Relaxed structures: Pm-3m TiIr3(100) on Fm-3m Cu(100)

2 cells of TiIr3(100) on 5 of Cu(100), with [01-1] along [01-3]; the film is strained by +3.9% and +3.9% in the plane and −3.2% along its normal. The learned potential PET-MAD placed the film on the substrate, for up to three pairs of terminations. DFT then relaxed up to 6 Å on each side of the interface, with the rest of the substrate held and the rest of the film rigid, and the same atoms of each slab alone.

The interface (35 Cu, 18 Ir and 6 Ti atoms), relaxed in r2SCAN+rVV10:
59
Lattice="2.5239 5.0479 0 -5.0479 2.5239 0 0 0 35.84" pbc="T T F"
Cu -2.524 2.523 7.007
Cu 0 2.523 7.007
Cu -2.524 5.047 7.007
Cu 0 5.047 7.007
Cu -2.524 7.57 7.007
Cu -1.263 1.261 8.725
Cu -3.787 3.784 8.725
Cu -1.263 3.784 8.725
Cu 1.261 3.784 8.725
Cu -1.263 6.308 8.725
Cu 0.001 0.001 10.502
Cu -2.523 2.525 10.502
Cu 0.001 2.525 10.502
Cu -2.523 5.049 10.502
Cu 0.001 5.049 10.502
Cu -1.262 1.262 12.256
Cu -3.786 3.786 12.256
Cu -1.262 3.786 12.256
Cu 1.262 3.786 12.256
Cu -1.262 6.31 12.256
Cu -2.521 2.519 14.038
Cu 0.004 2.524 14.033
Cu -2.53 5.046 14.038
Cu 2.522 5.044 14.009
Cu 0 5.054 14.031
Cu -1.226 1.237 15.809
Cu -3.814 3.745 15.8
Cu -1.249 3.792 15.774
Cu 1.272 3.821 15.809
Cu -1.296 6.326 15.804
Cu -2.428 2.487 17.494
Cu 0.05 2.607 17.53
Cu -2.59 4.951 17.493
Cu -0.093 5.128 17.548
Cu -2.527 7.514 17.81
Ir -0.755 1.731 19.67
Ir -3.224 3.081 19.703
Ir 0.614 4.199 19.683
Ir -1.867 5.566 19.709
Ir -1.299 3.644 21.43
Ir -2.581 7.438 21.429
Ti -3.841 4.899 21.463
Ti -0.036 6.178 21.464
Ir -0.679 1.751 23.337
Ir -3.202 3.018 23.333
Ir 0.587 4.277 23.336
Ir -1.937 5.541 23.332
Ti -3.836 4.91 25.113
Ti -0.05 6.172 25.113
Ir -1.306 3.646 25.186
Ir -2.568 7.432 25.186
Ir -0.674 1.753 27.065
Ir -3.196 3.015 27.067
Ir 0.59 4.277 27.067
Ir -1.936 5.539 27.065
Ti -3.83 4.914 28.767
Ti -0.044 6.176 28.767
Ir -1.301 3.643 28.869
Ir -2.563 7.429 28.869

The strained slab of Pm-3m TiIr3(100) alone (18 Ir and 6 Ti atoms), relaxed in r2SCAN+rVV10:
24
Lattice="2.5239 5.0479 0 -5.0479 2.5239 0 0 0 22.4" pbc="T T F"
Ir -0.68 1.745 6.622
Ir -3.204 3.007 6.622
Ir 0.582 4.269 6.622
Ir -1.942 5.531 6.622
Ti -3.836 4.901 8.329
Ti -0.05 6.162 8.329
Ir -1.311 3.638 8.352
Ir -2.573 7.424 8.352
Ir -0.68 1.745 10.242
Ir -3.204 3.008 10.242
Ir 0.582 4.27 10.242
Ir -1.942 5.531 10.242
Ti -3.839 4.902 12.018
Ti -0.053 6.163 12.018
Ir -1.31 3.638 12.09
Ir -2.572 7.423 12.09
Ir -0.677 1.745 13.969
Ir -3.199 3.006 13.972
Ir 0.587 4.268 13.972
Ir -1.939 5.531 13.969
Ti -3.833 4.906 15.671
Ti -0.047 6.168 15.671
Ir -1.304 3.635 15.773
Ir -2.566 7.421 15.773

The interface (35 Cu, 18 Ir and 6 Ti atoms), relaxed in r2SCAN+rVV10:
59
Lattice="2.5239 5.0479 0 -5.0479 2.5239 0 0 0 35.84" pbc="T T F"
Cu -2.524 2.523 7.027
Cu 0 2.523 7.027
Cu -2.524 5.047 7.027
Cu 0 5.047 7.027
Cu -2.524 7.57 7.027
Cu -1.263 1.261 8.745
Cu -3.787 3.784 8.745
Cu -1.263 3.784 8.745
Cu 1.261 3.784 8.745
Cu -1.263 6.308 8.745
Cu 0.001 0.001 10.522
Cu -2.523 2.525 10.522
Cu 0.001 2.525 10.522
Cu -2.523 5.049 10.522
Cu 0.001 5.049 10.522
Cu -1.262 1.262 12.276
Cu -3.786 3.786 12.276
Cu -1.262 3.786 12.276
Cu 1.262 3.786 12.276
Cu -1.262 6.31 12.276
Cu -2.521 5.04 14.032
Cu -0.001 0.014 14.063
Cu -2.54 2.519 14.052
Cu 0.004 2.53 14.054
Cu 0 5.043 14.075
Cu -1.273 1.31 15.812
Cu -3.769 3.808 15.843
Cu -1.303 3.767 15.826
Cu 1.313 3.757 15.815
Cu -1.3 6.292 15.823
Cu 0.066 4.996 17.434
Cu -0.038 0.12 17.575
Cu -0.028 2.606 17.6
Cu -2.692 2.414 17.677
Cu -2.431 4.981 17.774
Ir -4.079 4.045 19.614
Ir -0.439 5.452 19.709
Ti -2.948 6.625 19.846
Ti -1.58 2.947 19.854
Ir -0.997 0.988 21.479
Ir -3.531 2.248 21.541
Ir 0.267 3.499 21.496
Ir -2.278 4.767 21.542
Ti -1.639 2.86 23.445
Ir -4.17 4.142 23.412
Ir -0.364 5.393 23.411
Ti -2.894 6.676 23.444
Ir -1.005 0.982 25.234
Ir -3.53 2.244 25.233
Ir 0.256 3.506 25.233
Ir -2.267 4.768 25.234
Ti -1.63 2.881 27.14
Ir -4.161 4.134 27.147
Ir -0.375 5.396 27.147
Ti -2.892 6.667 27.14
Ir -1.006 0.981 28.84
Ir -3.521 2.243 28.839
Ir 0.265 3.505 28.839
Ir -2.268 4.767 28.84

The strained slab of Pm-3m TiIr3(100) alone (18 Ir and 6 Ti atoms), relaxed in r2SCAN+rVV10:
24
Lattice="2.5239 5.0479 0 -5.0479 2.5239 0 0 0 22.4" pbc="T T F"
Ir -4.179 4.141 6.669
Ir -0.394 5.404 6.669
Ti -1.657 2.884 6.781
Ti -2.917 6.669 6.781
Ir -1.025 0.988 8.438
Ir -3.549 2.25 8.439
Ir 0.237 3.512 8.438
Ir -2.287 4.774 8.439
Ir -4.18 4.143 10.346
Ir -0.393 5.405 10.346
Ti -1.655 2.881 10.368
Ti -2.917 6.668 10.368
Ir -1.024 0.988 12.166
Ir -3.55 2.25 12.166
Ir 0.236 3.512 12.166
Ir -2.286 4.774 12.166
Ti -1.65 2.887 14.073
Ir -4.181 4.139 14.08
Ir -0.395 5.401 14.08
Ti -2.912 6.673 14.073
Ir -1.026 0.987 15.772
Ir -3.541 2.249 15.772
Ir 0.245 3.511 15.772
Ir -2.288 4.773 15.772
